Relaxed surfaces of P6B2O16CsLi11 (Imm2)

Miller indices refer to the conventional cell with roughly a = 6.3 Å, b = 53.9 Å, c = 5.3 Å. A slab's termination, or an adsorbate's site, needn't be the most stable one. Unless it was free, the lattice is the bulk crystal's, which may come from another functional.

A (010) slab (4 B, 2 Cs, 22 Li, 32 O and 12 P atoms), relaxed in r2SCAN+rVV10 with the first 53 atoms held:
72
Lattice="5.3354 0 0 0 6.2974 0 0 0 40.1756" pbc="T T F"
O 1.922 3.149 13.308
O 4.159 1.899 13.427
O 4.159 4.399 13.427
Li 0.648 1.75 13.775
Li 0.648 4.548 13.775
P 3.378 3.149 13.854
O 1.376 0 14.016
O 3.284 3.149 15.411
P 1.429 0 15.556
O 0.689 1.293 16.022
O 0.689 5.004 16.022
O 2.86 0 16.11
Li 4.043 1.527 16.061
Li 4.043 4.771 16.061
Li 1.589 3.149 16.209
Li 0.569 1.57 17.997
Li 0.569 4.727 17.997
O 3.983 1.879 18.052
O 3.983 4.419 18.052
Li 3.143 0 18.156
O 1.776 3.149 18.209
P 3.296 3.149 18.595
O 1.273 0 18.757
O 3.351 3.149 20.138
P 1.429 0 20.3
Li 1.374 3.149 20.411
O 2.939 0 20.612
O 0.757 1.28 20.867
O 0.757 5.017 20.867
Li 4.032 1.547 20.994
Li 4.032 4.75 20.994
Li 1.364 1.602 22.775
Li 1.364 4.696 22.775
O 3.424 1.868 22.902
O 3.424 4.429 22.902
O 0.271 3.149 23.158
Li 4.041 0 23.359
P 4.097 3.149 23.469
O 0.684 0 23.631
O 3.94 3.149 25.012
P 0.629 0 25.175
O 4.443 0 25.56
Li 0.475 3.149 25.613
O 1.315 1.27 25.717
O 1.315 5.027 25.717
Li 3.236 1.579 25.772
Li 3.236 4.719 25.772
Li 4.256 0 27.56
Li 1.375 1.622 27.708
O 3.356 1.856 27.747
O 0.192 3.149 27.66
O 3.356 4.442 27.747
Li 1.375 4.675 27.708
P 4.834 0 8.137
B 1.29 0 8.164
P 2.165 1.576 8.174
B 3.957 1.576 8.199
B 1.286 3.149 8.238
P 2.165 4.721 8.174
B 3.957 4.722 8.199
P 4.832 3.149 8.311
Cs 3.034 0 11.772
P 4.098 3.149 28.213
O 0.619 0 28.356
O 4.043 3.149 29.754
P 0.706 0 29.914
Li 3.307 1.398 29.981
Li 3.307 4.899 29.981
O 1.484 1.251 30.346
O 1.484 5.046 30.346
O 4.583 0 30.453
Cs 0.363 3.149 31.988
